Relaxed structures from a DFT study of a vacancy of O at the 180° domain wall on (100) in polar orthorhombic (Pca21) Hf0.5Zr0.5O2

They can include metastable forms and reference structures, such as a clean host or a free molecule. Learned potentials proposed many of the starting structures, and made any amorphous part.

The defect with the wall at one place (Hf32O127Zr32), relaxed in r2SCAN+rVV10:
191
Lattice="5.0629 5.039 0 -5.0629 5.039 0 0.1845 -0.3159 42.0486" pbc="T T T"
O -1.249 3.9 0.124
O 3.814 3.9 0.124
O -3.83 6.13 0.481
O 1.233 6.13 0.481
Hf -0.176 2.437 1.149
Hf -0.176 7.476 1.149
Zr -2.665 4.779 1.467
Zr 2.398 4.779 1.467
O -1.001 5.876 2.119
O 4.062 5.876 2.119
O 1.118 3.394 2.482
O 1.118 8.433 2.482
O -1.41 3.433 2.737
O -1.41 8.472 2.737
O -3.474 5.78 3.208
O 1.589 5.78 3.208
Hf -0.161 4.768 3.78
Hf -0.161 9.806 3.78
Zr 2.387 2.392 4.096
Zr 2.387 7.431 4.096
O -0.884 1.382 4.693
O -0.884 6.421 4.693
O 1.117 3.764 5.128
O 1.117 8.803 5.128
O -1.398 3.761 5.357
O 3.665 3.761 5.357
O -3.406 6.442 5.865
O 1.656 6.442 5.865
Hf -0.148 2.398 6.41
Hf -0.148 7.437 6.41
Zr -2.671 4.752 6.731
Zr 2.392 4.752 6.731
O -0.85 5.751 7.299
O 4.213 5.751 7.299
O 1.131 3.368 7.77
O 1.131 8.406 7.77
O -1.388 3.372 7.984
O -1.388 8.411 7.984
O -3.393 5.719 8.501
O 1.67 5.719 8.501
Hf -0.133 4.719 9.039
Hf -0.132 9.758 9.039
Zr 2.399 2.373 9.362
Zr 2.399 7.412 9.362
O -0.852 1.35 9.931
O -0.852 6.389 9.931
O 1.133 3.734 10.402
O 1.132 8.773 10.402
O -1.379 3.722 10.625
O 3.683 3.722 10.625
O -3.398 6.407 11.109
O 1.665 6.407 11.109
Hf -0.128 2.348 11.671
Hf -0.128 7.387 11.672
Zr -2.663 4.727 11.994
Zr 2.4 4.728 11.994
O -0.888 5.737 12.585
O 4.175 5.737 12.585
O 1.147 3.344 13.022
O 1.146 8.383 13.022
O -1.368 3.333 13.271
O -1.367 8.372 13.271
O -3.504 5.764 13.68
O 1.559 5.764 13.68
Hf -0.088 4.662 14.303
Hf -0.087 9.702 14.304
Zr 2.412 2.325 14.622
Zr 2.412 7.363 14.622
O -1.244 5.995 15.282
O 3.819 5.996 15.283
O -3.745 3.787 15.652
O 1.318 3.786 15.651
O -1.175 3.531 15.904
O -1.175 8.569 15.904
O 1.383 1.32 16.272
O 1.384 6.359 16.273
Zr -2.27 4.993 16.937
Zr 2.793 4.992 16.938
Hf 0.229 2.655 17.255
Hf 0.23 7.693 17.257
O -1.42 1.556 17.873
O -1.42 6.594 17.873
O -3.553 3.984 18.288
O 1.509 3.985 18.285
O -1.004 3.975 18.532
O 4.059 3.975 18.531
O 1.027 1.58 18.97
O 1.026 6.621 18.974
Zr -2.257 2.592 19.565
Zr 2.804 2.59 19.563
Hf -4.793 4.968 19.888
Hf 0.267 4.97 19.891
O -1.532 5.945 20.444
O 3.535 5.945 20.441
O -3.542 3.593 20.936
O 1.52 3.594 20.928
O -0.993 3.582 21.146
O -0.988 8.616 21.145
O 0.983 0.922 21.631
O 0.981 5.964 21.638
Zr -2.259 4.942 22.199
Zr 2.806 4.94 22.191
Hf 0.264 2.598 22.52
Hf 0.269 7.645 22.52
O -1.551 1.602 23.048
O -1.538 6.648 23.048
O -3.536 3.945 23.584
O 1.528 3.945 23.564
O -0.996 3.948 23.768
O 4.076 3.962 23.765
O 0.971 1.585 24.267
O 0.963 6.613 24.299
Zr -2.261 2.54 24.842
Zr 2.809 2.588 24.817
Hf -4.762 4.918 25.148
Hf 0.259 4.922 25.13
O -1.543 5.896 25.646
O 3.538 5.875 25.662
O -3.523 3.544 26.221
O 1.543 3.635 26.198
O -0.972 3.521 26.377
O -0.963 8.562 26.377
O 1.027 0.904 26.872
Zr -2.193 4.92 27.438
Zr 2.845 4.923 27.438
Hf 0.329 7.603 27.749
Hf 0.319 2.579 27.762
O -1.49 1.588 28.27
O -1.486 6.621 28.277
O -3.478 3.917 28.821
O 1.585 3.912 28.824
O -0.935 3.92 29.016
O 4.14 3.907 29.015
O 1.051 6.545 29.438
O 1.027 1.543 29.502
Zr -2.195 2.531 30.05
Zr 2.867 2.534 30.055
Hf -4.719 4.884 30.381
Hf 0.343 4.878 30.384
O -1.477 5.866 30.9
O 3.577 5.86 30.896
O -3.472 3.505 31.437
O 1.593 3.51 31.446
O -0.919 3.508 31.633
O -0.921 8.549 31.638
O 1.048 0.839 32.128
O 1.05 5.889 32.11
Zr -2.188 4.873 32.68
Zr 2.875 4.875 32.681
Hf 0.349 2.526 33.011
Hf 0.347 7.568 33.011
O -1.466 1.533 33.529
O -1.465 6.569 33.531
O -3.457 3.88 34.066
O 1.605 3.882 34.066
O -0.914 3.879 34.267
O 4.148 3.879 34.269
O 1.058 1.502 34.748
O 1.059 6.538 34.743
Zr -2.177 2.498 35.313
Zr 2.886 2.498 35.314
Hf -4.7 4.849 35.636
Hf 0.363 4.848 35.636
O -1.445 5.843 36.172
O 3.618 5.842 36.171
O -3.449 3.484 36.687
O 1.615 3.484 36.688
O -0.901 3.484 36.912
O -0.901 8.523 36.913
O 1.098 0.825 37.349
O 1.098 5.864 37.348
Zr -2.172 4.855 37.949
Zr 2.89 4.856 37.949
Hf 0.377 2.48 38.265
Hf 0.377 7.519 38.265
O -1.374 1.468 38.83
O -1.374 6.507 38.83
O -3.437 3.815 39.305
O 1.626 3.815 39.305
O -0.902 3.853 39.559
O 4.161 3.853 39.559
O 1.217 1.371 39.921
O 1.218 6.409 39.92
Zr -2.182 2.468 40.578
Zr 2.881 2.469 40.578
Hf -4.67 4.81 40.896
Hf 0.393 4.81 40.896
O -1.016 1.118 41.558
O -1.015 6.157 41.557
O 1.466 3.347 41.918
O 1.466 8.386 41.918

The defect with the wall at one place (Hf32O127Zr32), relaxed in r2SCAN+rVV10:
191
Lattice="5.0629 5.039 0 -5.0629 5.039 0 0.1845 -0.3159 42.0486" pbc="T T T"
O -1.276 3.878 0.133
O 3.787 3.878 0.134
O -3.853 6.125 0.474
O 1.21 6.125 0.474
Hf -0.179 2.447 1.156
Hf -0.178 7.486 1.156
Zr -2.67 4.803 1.461
Zr 2.393 4.802 1.462
O -1.014 5.901 2.128
O 4.049 5.901 2.129
O 1.108 3.436 2.486
O 1.108 8.475 2.485
O -1.414 3.467 2.747
O -1.414 8.506 2.747
O -3.48 5.831 3.208
O 1.582 5.831 3.208
Hf -0.172 4.824 3.781
Hf 4.891 4.824 3.781
Zr 2.378 2.446 4.098
Zr 2.378 7.485 4.097
O -0.884 1.45 4.698
O -0.884 6.49 4.698
O 1.115 3.837 5.133
O 1.115 8.875 5.132
O -1.406 3.838 5.358
O 3.657 3.838 5.359
O -3.41 6.524 5.877
O 1.653 6.524 5.877
Hf -0.148 2.493 6.409
Hf -0.148 7.531 6.41
Zr -2.67 4.837 6.733
Zr 2.393 4.837 6.734
O -0.847 5.846 7.299
O 4.215 5.847 7.3
O 1.125 3.475 7.782
O 1.126 8.514 7.779
O -1.389 3.475 7.98
O -1.389 8.514 7.981
O -3.375 5.83 8.518
O 1.688 5.829 8.52
Hf -0.136 4.849 9.036
Hf 4.928 4.85 9.034
Zr 2.4 2.496 9.367
Zr 2.403 7.535 9.367
O -0.82 1.507 9.922
O -0.821 6.547 9.918
O -3.924 3.881 10.41
O 1.137 3.883 10.417
O -1.38 3.881 10.6
O 3.68 3.885 10.602
O -3.359 6.579 11.156
O 1.705 6.576 11.161
Hf -0.122 2.53 11.666
Hf -0.121 7.57 11.659
Zr -2.642 4.871 11.994
Zr 2.417 4.866 11.994
O -0.813 0.835 12.547
O -0.804 5.881 12.544
O 1.143 8.548 13.035
O 1.148 3.507 13.051
O -1.358 3.518 13.225
O -1.37 8.544 13.225
O -3.34 5.845 13.785
O 1.724 5.852 13.811
Hf -0.114 4.902 14.302
Hf 4.952 4.865 14.284
Zr 2.406 2.536 14.62
Zr 2.434 7.558 14.611
O -0.799 1.539 15.155
O -0.804 6.604 15.164
O 1.152 3.932 15.681
O 1.145 8.88 15.668
O -1.365 3.936 15.838
O 3.688 3.93 15.842
O 1.685 1.555 16.385
Hf -0.145 2.558 16.908
Hf -0.129 7.603 16.909
Zr -2.654 4.894 17.231
Zr 2.392 4.924 17.209
O -0.834 0.872 17.781
O -0.819 5.906 17.77
O 1.136 3.547 18.28
O 1.135 8.584 18.286
O -1.376 3.554 18.479
O 3.681 3.557 18.476
O -3.361 5.897 19.007
O 1.68 5.931 18.95
Hf -0.123 4.926 19.52
Hf 4.936 4.922 19.525
Zr 2.405 2.572 19.848
Zr 2.406 7.615 19.855
O -0.825 1.574 20.409
O -0.818 6.617 20.407
O -3.916 3.961 20.905
O 1.15 3.968 20.896
O -1.371 3.953 21.099
O 3.693 3.952 21.102
O 1.694 1.612 21.63
O 1.693 6.641 21.615
Hf -0.113 2.605 22.153
Hf -0.114 7.643 22.152
Zr -2.646 4.949 22.478
Zr 2.418 4.946 22.479
O -0.83 0.934 23.049
O -0.829 5.97 23.048
O 1.15 3.587 23.524
O 1.151 8.623 23.524
O -1.361 3.6 23.743
O 3.702 3.6 23.743
O -3.375 5.951 24.233
O 1.687 5.953 24.228
Hf -0.107 4.973 24.785
Hf 4.956 4.973 24.786
Zr -2.642 2.595 25.109
Zr 2.42 2.594 25.11
O -0.866 1.584 25.705
O -0.866 6.623 25.705
O -3.895 3.977 26.142
O 1.168 3.977 26.141
O -1.345 3.988 26.389
O 3.717 3.988 26.389
O 1.583 1.558 26.802
O 1.583 6.597 26.801
Hf -0.065 2.658 27.419
Hf -0.065 7.698 27.419
Zr -2.627 4.997 27.737
Zr 2.435 4.997 27.736
O -1.218 1.323 28.403
O -1.216 6.362 28.403
O 1.342 3.534 28.77
O 1.342 8.573 28.77
O -1.151 3.789 29.026
O 3.912 3.789 29.026
O -3.65 5.999 29.393
O 1.412 6 29.393
Zr -2.244 2.326 30.055
Zr -2.243 7.365 30.054
Hf 0.258 4.664 30.371
Hf 0.257 9.704 30.371
O -1.385 5.77 30.998
O 3.677 5.771 30.998
O 1.538 3.336 31.403
O 1.537 8.376 31.403
O -0.976 3.35 31.659
O -0.976 8.389 31.659
O 1.065 0.703 32.087
O 1.065 5.741 32.087
Zr -2.228 4.732 32.684
Zr 2.835 4.732 32.684
Hf 0.302 2.349 33.004
Hf 0.302 7.388 33.003
O -1.482 6.402 33.573
O 3.581 6.403 33.573
O -3.51 3.722 34.047
O 1.553 3.722 34.047
O -0.96 3.732 34.284
O 4.103 3.732 34.284
O 1.04 1.346 34.735
O 1.04 6.385 34.735
Zr -2.224 2.374 35.319
Zr -2.224 7.413 35.319
Hf -4.749 4.72 35.635
Hf 0.313 4.721 35.635
O -1.47 5.736 36.192
O 3.593 5.736 36.192
O -3.493 3.382 36.685
O 1.57 3.382 36.685
O -0.95 3.378 36.928
O -0.95 8.417 36.928
O 1.061 0.732 37.349
O 1.061 5.771 37.349
Zr -2.211 4.771 37.954
Zr 2.852 4.771 37.954
Hf 0.338 2.389 38.267
Hf 0.338 7.428 38.267
O -1.409 1.379 38.854
O -1.409 6.418 38.854
O -3.483 3.743 39.304
O 1.58 3.743 39.304
O -0.942 3.778 39.572
O 4.121 3.778 39.572
O 1.184 1.31 39.925
O 1.184 6.348 39.925
Zr -2.225 2.411 40.589
Zr 2.838 2.411 40.589
Hf -4.718 4.766 40.894
Hf 0.345 4.766 40.894
O -1.041 1.089 41.583
O -1.041 6.128 41.583
O 1.442 3.336 41.921
O 1.442 8.375 41.92

The defect with the wall at one place (Hf32O127Zr32), relaxed in r2SCAN+rVV10:
191
Lattice="5.0629 5.039 0 -5.0629 5.039 0 0.1845 -0.3159 42.0486" pbc="T T T"
O -1.256 3.9 0.126
O 3.807 3.9 0.126
O -3.838 6.13 0.483
O 1.225 6.13 0.483
Hf -0.184 2.437 1.151
Hf -0.184 7.476 1.151
Zr -2.673 4.778 1.469
Zr 2.39 4.779 1.469
O -1.009 5.876 2.12
O 4.054 5.876 2.121
O 1.11 3.393 2.484
O 1.11 8.432 2.484
O -1.418 3.432 2.739
O -1.418 8.471 2.739
O -3.482 5.779 3.21
O 1.581 5.779 3.21
Hf -0.169 4.767 3.782
Hf -0.17 9.806 3.782
Zr 2.379 2.391 4.098
Zr 2.379 7.43 4.098
O -0.893 1.382 4.694
O -0.892 6.421 4.694
O 1.108 3.763 5.13
O 1.108 8.802 5.13
O -1.407 3.761 5.359
O 3.656 3.761 5.359
O -3.415 6.442 5.867
O 1.648 6.441 5.867
Hf -0.156 2.397 6.412
Hf -0.156 7.436 6.412
Zr -2.68 4.751 6.733
Zr 2.383 4.751 6.733
O 4.205 5.75 7.301
O -0.859 5.75 7.301
O 1.123 3.367 7.771
O 1.123 8.406 7.772
O -1.397 3.371 7.985
O -1.397 8.41 7.985
O -3.402 5.718 8.503
O 1.661 5.718 8.503
Hf -0.141 4.718 9.041
Hf -0.141 9.757 9.041
Zr 2.39 2.372 9.364
Zr 2.39 7.411 9.364
O -0.861 1.35 9.932
O -0.861 6.389 9.933
O 1.124 3.733 10.403
O 1.123 8.772 10.404
O -1.388 3.721 10.627
O 3.674 3.721 10.627
O -3.407 6.405 11.11
O 1.656 6.406 11.111
Hf -0.137 2.347 11.673
Hf -0.138 7.386 11.673
Zr -2.672 4.726 11.995
Zr 2.391 4.727 11.996
O -0.897 5.736 12.587
O 4.166 5.735 12.586
O 1.137 3.344 13.022
O 1.137 8.383 13.024
O -1.377 3.33 13.272
O -1.377 8.371 13.271
O -3.513 5.763 13.681
O 1.55 5.764 13.685
Hf -0.097 4.66 14.305
Hf -0.096 9.701 14.303
Zr 2.403 2.322 14.624
Zr 2.402 7.364 14.626
O -1.251 5.995 15.286
O 3.813 5.997 15.283
O 1.309 3.785 15.648
O -3.754 3.788 15.655
O -1.185 3.531 15.905
O -1.18 8.567 15.902
O 1.379 1.32 16.276
O 1.377 6.363 16.286
Zr -2.275 4.992 16.944
Zr 2.789 4.991 16.936
Hf 0.218 2.651 17.257
Hf 0.22 7.702 17.257
O -1.43 1.55 17.878
O -1.421 6.596 17.88
O -3.563 3.986 18.293
O 1.503 3.985 18.275
O -1.018 3.967 18.532
O 4.054 3.981 18.526
O 1.023 1.594 18.973
O 1.013 6.624 19.003
Zr -2.272 2.562 19.59
Zr 2.798 2.613 19.566
Hf -4.779 4.969 19.886
Hf 0.242 4.975 19.867
O 3.554 5.928 20.44
O -1.521 5.955 20.43
O -3.542 3.594 20.947
O 1.526 3.686 20.924
O -0.989 3.566 21.134
O -0.981 8.605 21.134
O 1.035 0.96 21.6
Zr -2.21 4.957 22.189
Zr 2.828 4.963 22.188
Hf 0.301 2.617 22.507
Hf 0.312 7.639 22.489
O -1.493 1.619 23.026
O -1.488 6.65 23.034
O -3.498 3.946 23.56
O 1.565 3.942 23.565
O 4.122 3.943 23.766
O -0.954 3.956 23.767
O 1.018 1.571 24.244
O 1.042 6.575 24.18
Zr -2.212 2.565 24.798
Zr 2.853 2.569 24.803
Hf -4.738 4.92 25.129
Hf 0.325 4.915 25.132
O 3.56 5.894 25.646
O -1.492 5.901 25.65
O -3.49 3.542 26.183
O 1.575 3.547 26.193
O -0.937 3.542 26.379
O -0.939 8.582 26.384
O 1.026 0.875 26.879
O 1.03 5.925 26.861
Zr -2.206 4.908 27.427
Zr 2.858 4.908 27.428
Hf 0.329 2.563 27.76
Hf 0.327 7.605 27.759
O -1.493 1.574 28.272
O -1.492 6.611 28.274
O -3.476 3.916 28.817
O 1.586 3.918 28.818
O -0.932 3.919 29.006
O 4.131 3.919 29.008
O 1.025 1.543 29.506
O 1.026 6.579 29.501
Zr -2.196 2.533 30.055
Zr 2.866 2.533 30.056
Hf -4.725 4.884 30.387
Hf 0.338 4.883 30.386
O -1.49 5.861 30.901
O 3.572 5.861 30.901
O -3.472 3.51 31.443
O 1.591 3.51 31.444
O -0.923 3.508 31.634
O -0.923 8.547 31.634
O 1.038 0.839 32.131
O 1.039 5.879 32.13
Zr -2.193 4.873 32.684
Zr 2.87 4.873 32.684
Hf 0.343 2.527 33.014
Hf 0.343 7.566 33.014
O -1.474 1.535 33.531
O -1.474 6.573 33.531
O -3.463 3.88 34.07
O 1.6 3.88 34.07
O -0.92 3.88 34.269
O 4.143 3.88 34.269
O 1.051 1.502 34.751
O 1.051 6.541 34.75
Zr -2.182 2.498 35.316
Zr 2.88 2.498 35.316
Hf -4.706 4.848 35.639
Hf 0.357 4.848 35.639
O -1.452 5.841 36.173
O 3.61 5.841 36.173
O -3.454 3.483 36.691
O 1.609 3.483 36.691
O -0.906 3.484 36.913
O -0.907 8.523 36.914
O 1.09 0.824 37.352
O 1.091 5.863 37.352
Zr -2.179 4.855 37.951
Zr 2.884 4.855 37.951
Hf 0.371 2.479 38.268
Hf 0.371 7.519 38.268
O -1.381 1.468 38.831
O -1.381 6.507 38.831
O -3.444 3.816 39.308
O 1.619 3.816 39.308
O -0.909 3.853 39.56
O 4.154 3.853 39.561
O 1.21 1.371 39.923
O 1.21 6.41 39.923
Zr -2.189 2.468 40.58
Zr 2.873 2.469 40.58
Hf -4.677 4.81 40.898
Hf 0.386 4.81 40.898
O -1.024 1.117 41.559
O -1.023 6.156 41.559
O 1.459 3.346 41.92
O 1.458 8.385 41.92

The defect with the wall at one place (Hf32O127Zr32), relaxed in r2SCAN+rVV10:
191
Lattice="5.0629 5.039 0 -5.0629 5.039 0 0.1845 -0.3159 42.0486" pbc="T T T"
O -1.267 3.898 0.126
O 3.796 3.898 0.126
O -3.847 6.129 0.483
O 1.216 6.129 0.483
Hf -0.19 2.439 1.149
Hf -0.19 7.478 1.149
Zr -2.679 4.782 1.467
Zr 2.384 4.782 1.467
O -1.014 5.879 2.122
O 4.048 5.879 2.122
O 1.104 3.399 2.485
O 1.104 8.438 2.485
O -1.423 3.436 2.739
O -1.423 8.475 2.739
O -3.485 5.785 3.212
O 1.578 5.785 3.212
Hf -0.174 4.774 3.78
Hf -0.174 9.813 3.78
Zr 2.376 2.398 4.097
Zr 2.376 7.437 4.097
O -0.891 1.392 4.694
O -0.892 6.431 4.694
O 1.106 3.773 5.132
O 1.106 8.812 5.131
O -1.409 3.772 5.356
O 3.654 3.772 5.356
O -3.411 6.454 5.872
O 1.651 6.454 5.872
Hf -0.156 2.41 6.41
Hf -0.156 7.449 6.41
Zr -2.679 4.761 6.732
Zr 2.384 4.761 6.733
O -0.85 5.758 7.297
O 4.213 5.758 7.297
O 1.122 3.38 7.777
O 1.122 8.419 7.776
O -1.397 3.381 7.978
O -1.397 8.42 7.979
O -3.387 5.728 8.514
O 1.676 5.728 8.514
Hf -0.139 4.735 9.036
Hf -0.139 9.774 9.036
Zr 2.397 2.388 9.365
Zr 2.397 7.427 9.365
O -0.835 1.383 9.919
O -0.835 6.422 9.918
O 1.129 3.757 10.412
O 1.129 8.795 10.41
O -1.385 3.752 10.606
O 3.678 3.752 10.608
O -3.37 6.442 11.144
O 1.693 6.441 11.144
Hf -0.131 2.383 11.664
Hf -0.13 7.422 11.664
Zr -2.658 4.735 11.993
Zr 2.404 4.734 11.995
O -0.823 5.73 12.548
O 4.239 5.731 12.549
O 1.141 3.349 13.041
O 1.142 8.39 13.035
O -1.376 3.354 13.236
O -1.375 8.395 13.24
O -3.369 5.702 13.768
O 1.693 5.699 13.77
Hf -0.119 4.705 14.295
Hf -0.116 9.746 14.294
Zr 2.413 2.362 14.623
Zr 2.415 7.399 14.62
O -0.83 1.341 15.192
O -0.831 6.382 15.186
O 1.149 3.728 15.668
O 1.149 8.761 15.654
O -1.362 3.717 15.874
O 3.699 3.717 15.885
O -3.381 6.401 16.377
O 1.689 6.397 16.381
Hf -0.11 2.349 16.928
Hf -0.107 7.383 16.927
Zr -2.643 4.721 17.249
Zr 2.424 4.713 17.256
O -0.871 5.745 17.854
O 4.193 5.743 17.864
O 1.18 3.326 18.288
O 1.163 8.385 18.259
O -1.331 3.341 18.509
O -1.341 8.374 18.531
O -3.447 5.724 18.969
O 1.569 5.748 18.965
Hf -0.074 4.663 19.566
Hf -0.07 9.691 19.58
Zr 2.446 7.336 19.839
Zr 2.452 2.322 19.883
O 3.807 5.975 20.546
O -1.149 6.043 20.583
O 1.317 3.774 20.911
O 1.281 8.682 20.895
O -1.172 3.533 21.147
O -1.195 8.58 21.171
O 1.389 1.26 21.49
Zr -2.27 4.947 22.201
Zr 2.731 5.015 22.183
Hf 0.237 7.601 22.442
Hf 0.243 2.602 22.486
O -1.382 1.503 23.112
O -1.398 6.516 23.121
O -3.545 3.893 23.497
O 1.524 3.892 23.527
O -0.995 3.909 23.778
O 4.093 3.87 23.803
O 1.105 6.478 24.088
O 1.064 1.492 24.18
Zr -2.244 2.521 24.788
Zr 2.828 2.529 24.801
Hf -4.778 4.897 25.107
Hf 0.295 4.894 25.116
O -1.478 5.893 25.683
O 3.564 5.887 25.674
O -3.527 3.526 26.145
O 1.54 3.532 26.167
O -0.97 3.517 26.383
O -0.974 8.564 26.405
O 1.029 5.924 26.826
O 1.023 0.867 26.854
Zr -2.233 4.884 27.42
Zr 2.83 4.887 27.428
Hf 0.299 2.536 27.748
Hf 0.296 7.578 27.75
O -1.505 1.541 28.281
O -1.504 6.575 28.284
O -3.508 3.885 28.8
O 1.554 3.888 28.804
O -0.962 3.893 29.008
O 4.101 3.891 29.016
O 1.008 1.511 29.496
O 1.012 6.545 29.488
Zr -2.223 2.509 30.05
Zr 2.839 2.508 30.053
Hf -4.752 4.862 30.381
Hf 0.311 4.86 30.38
O -1.508 5.843 30.905
O 3.554 5.844 30.904
O -3.498 3.492 31.435
O 1.565 3.493 31.438
O -0.949 3.487 31.635
O -0.949 8.527 31.638
O 1.018 0.822 32.127
O 1.018 5.862 32.124
Zr -2.216 4.855 32.681
Zr 2.847 4.856 32.681
Hf 0.32 2.508 33.01
Hf 0.32 7.547 33.01
O -1.494 1.515 33.533
O -1.494 6.553 33.533
O -3.485 3.862 34.066
O 1.577 3.862 34.067
O -0.942 3.864 34.27
O 4.121 3.864 34.271
O 1.032 1.486 34.749
O 1.032 6.524 34.748
Zr -2.204 2.483 35.313
Zr 2.859 2.483 35.313
Hf -4.726 4.833 35.636
Hf 0.337 4.833 35.636
O -1.47 5.829 36.174
O 3.593 5.829 36.174
O -3.473 3.472 36.689
O 1.59 3.472 36.69
O -0.925 3.471 36.915
O -0.925 8.51 36.915
O 1.073 0.813 37.352
O 1.073 5.852 37.351
Zr -2.195 4.846 37.949
Zr 2.868 4.846 37.949
Hf 0.355 2.47 38.266
Hf 0.355 7.509 38.266
O -1.396 1.458 38.834
O -1.396 6.497 38.834
O -3.459 3.807 39.307
O 1.604 3.807 39.307
O -0.923 3.845 39.561
O 4.14 3.845 39.562
O 1.196 1.365 39.924
O 1.196 6.404 39.924
Zr -2.203 2.461 40.579
Zr 2.86 2.461 40.579
Hf -4.691 4.805 40.896
Hf 0.372 4.805 40.896
O -1.034 1.115 41.563
O -1.034 6.154 41.563
O 1.448 3.345 41.92
O 1.448 8.384 41.92

The defect with the wall at one place (Hf32O127Zr32), relaxed in r2SCAN+rVV10:
191
Lattice="5.0629 5.039 0 -5.0629 5.039 0 0.1845 -0.3159 42.0486" pbc="T T T"
O -1.27 3.877 0.13
O 3.793 3.878 0.131
O -3.848 6.122 0.473
O 1.215 6.122 0.473
Hf -0.174 2.445 1.155
Hf -0.174 7.484 1.155
Zr -2.665 4.799 1.462
Zr 2.398 4.799 1.462
O -1.008 5.897 2.127
O 4.055 5.897 2.127
O 1.114 3.43 2.484
O 1.114 8.469 2.484
O -1.408 3.463 2.745
O -1.408 8.502 2.745
O -3.474 5.826 3.207
O 1.589 5.826 3.207
Hf -0.165 4.817 3.781
Hf -0.165 9.856 3.781
Zr 2.386 2.439 4.098
Zr 2.386 7.478 4.098
O -0.877 1.444 4.698
O -0.877 6.482 4.698
O 1.122 3.83 5.131
O 1.122 8.869 5.131
O -1.398 3.83 5.359
O 3.665 3.83 5.359
O -3.402 6.516 5.875
O 1.661 6.516 5.875
Hf -0.139 2.485 6.411
Hf -0.139 7.524 6.411
Zr -2.66 4.831 6.735
Zr 2.403 4.83 6.735
O -0.839 5.839 7.301
O 4.224 5.839 7.301
O 1.136 3.466 7.78
O 1.136 8.505 7.779
O -1.379 3.468 7.983
O -1.378 8.507 7.983
O -3.367 5.821 8.518
O 1.696 5.821 8.518
Hf -0.125 4.839 9.038
Hf 4.938 4.839 9.038
Zr 2.413 2.486 9.368
Zr 2.412 7.525 9.368
O -0.812 1.494 9.923
O -0.812 6.533 9.922
O -3.914 3.871 10.414
O 1.149 3.871 10.415
O -1.369 3.868 10.607
O 3.694 3.868 10.608
O -3.352 6.564 11.151
O 1.711 6.563 11.152
Hf -0.109 2.516 11.666
Hf -0.109 7.555 11.667
Zr -2.636 4.86 11.997
Zr 2.427 4.86 11.998
O -0.803 0.828 12.55
O -0.802 5.865 12.549
O 1.159 3.493 13.046
O 1.16 8.532 13.044
O -1.354 3.497 13.239
O -1.354 8.537 13.24
O -3.338 5.848 13.777
O 1.726 5.847 13.781
Hf -0.099 4.868 14.296
Hf 4.966 4.869 14.295
Zr 2.435 2.516 14.627
Zr 2.438 7.554 14.628
O -0.791 1.519 15.187
O -0.79 6.561 15.181
O -3.886 3.9 15.665
O 1.176 3.903 15.671
O -1.34 3.896 15.87
O 3.72 3.9 15.872
O 1.727 1.552 16.403
O 1.728 6.59 16.413
Hf -0.082 2.55 16.933
Hf -0.083 7.589 16.925
Zr -2.611 4.892 17.254
Zr 2.454 4.889 17.254
O -0.802 0.88 17.84
O -0.796 5.925 17.83
O 1.194 3.528 18.291
O 1.182 8.572 18.282
O -1.316 3.549 18.513
O 3.74 3.544 18.516
O -3.343 5.879 19.011
O 1.721 5.887 19.041
Hf -0.071 4.936 19.581
Hf 4.986 4.897 19.579
Zr -2.605 2.531 19.858
Zr 2.456 2.536 19.875
O -0.901 1.483 20.505
O -0.832 6.578 20.49
O -3.881 3.82 20.906
O 1.193 3.901 20.893
O -1.314 3.934 21.153
O 3.739 3.919 21.167
O 1.55 1.462 21.521
Hf -0.052 2.59 22.2
Hf -0.037 7.595 22.22
Zr 2.392 5.016 22.397
Zr -2.625 4.936 22.474
O -1.295 1.291 23.127
O -1.276 6.301 23.146
O 1.358 3.547 23.493
O 1.366 8.562 23.522
O -1.142 3.724 23.782
O 3.951 3.7 23.803
O 1.307 6.039 24.026
O -3.738 6.011 24.101
Zr -2.283 2.295 24.795
Zr -2.276 7.343 24.789
Hf 0.24 4.654 25.094
Hf 0.234 9.676 25.11
O -1.429 5.731 25.719
O 3.62 5.723 25.706
O 1.507 3.324 26.135
O 1.51 8.354 26.147
O -1.001 3.324 26.391
O -1.008 8.364 26.416
O -4.032 5.723 26.825
O 1.042 5.738 26.791
Zr -2.252 4.706 27.417
Zr 2.807 4.707 27.421
Hf 0.276 2.333 27.739
Hf 0.276 7.372 27.745
O -1.512 6.381 28.302
O 3.548 6.386 28.294
O -3.533 3.703 28.791
O 1.529 3.702 28.784
O -0.981 3.712 29.011
O -0.982 8.75 29.019
O 1.001 1.331 29.484
O 1.008 6.361 29.475
Zr -2.244 2.349 30.05
Zr -2.247 7.386 30.052
Hf -4.776 4.695 30.377
Hf 0.286 4.694 30.376
O -1.517 5.693 30.909
O 3.544 5.693 30.907
O 1.545 3.347 31.432
O 1.546 8.384 31.432
O -0.972 3.341 31.64
O -0.972 8.381 31.642
O 1.001 0.684 32.121
O 1 5.724 32.119
Zr -2.232 4.726 32.681
Zr 2.83 4.727 32.68
Hf 0.304 2.371 33.008
Hf 0.304 7.41 33.009
O -1.511 6.426 33.537
O 3.552 6.426 33.536
O -3.506 3.741 34.063
O 1.557 3.741 34.062
O -0.957 3.744 34.272
O 4.105 3.744 34.273
O 1.021 1.369 34.748
O 1.022 6.407 34.747
Zr -2.223 2.38 35.314
Zr -2.223 7.419 35.314
Hf -4.745 4.726 35.637
Hf 0.318 4.726 35.637
O -1.479 5.735 36.177
O 3.583 5.735 36.177
O -3.487 3.382 36.689
O 1.576 3.382 36.689
O -0.944 3.381 36.919
O -0.944 8.42 36.92
O 1.057 0.729 37.352
O 1.057 5.768 37.352
Zr -2.207 4.771 37.951
Zr 2.856 4.772 37.951
Hf 0.344 2.393 38.267
Hf 0.344 7.432 38.267
O -1.409 1.385 38.845
O -1.409 6.423 38.845
O -3.476 3.748 39.304
O 1.587 3.748 39.304
O -0.935 3.78 39.566
O 4.128 3.78 39.566
O 1.187 1.314 39.924
O 1.187 6.353 39.924
Zr -2.219 2.412 40.587
Zr 2.844 2.412 40.587
Hf -4.711 4.766 40.894
Hf 0.352 4.766 40.894
O -1.037 1.088 41.578
O -1.036 6.127 41.578
O 1.448 3.333 41.919
O 1.448 8.372 41.919
